Relaxed crystal structures

CsCu3Se2 (C2), relaxed in HSE06:
{"group": "C2", "cell": {"a": 12.787, "b": 8.958, "c": 9.255, "beta": 129.24}, "sites": [["Cs", "4c", 0.2275, 0, 0.1587], ["Cu", "2a", 0, 0.3417, 0], ["Cu", "2b", 0, 0.8007, 0.5], ["Cu", "4c", 0.0516, 0.5497, 0.2765], ["Cu", "4c", 0.2599, 0.3025, 0.4774], ["Se", "4c", 0.0304, 0.296, 0.2667], ["Se", "4c", 0.0168, 0.8007, 0.2688]]}

CuSe (C2/c), relaxed in HSE06:
{"group": "C2/c", "cell": {"a": 8.319, "b": 8.854, "c": 5.819, "beta": 119.64}, "sites": [["Cu", "4a", 0, 0, 0], ["Cu", "4c", 0.25, 0.25, 0], ["Se", "8f", -0.0414, 0.2558, -0.0266]]}

CsCu3Se2 (C2/c), relaxed in HSE06:
{"group": "C2/c", "cell": {"a": 8.566, "b": 8.938, "c": 10.861, "beta": 109.68}, "sites": [["Cs", "4e", 0, 0.3661, 0.25], ["Cu", "4a", 0, 0, 0], ["Cu", "4c", 0.25, 0.25, 0], ["Cu", "4e", 0, 0.9597, 0.25], ["Se", "8f", 0.2269, -0.0073, 0.433]]}
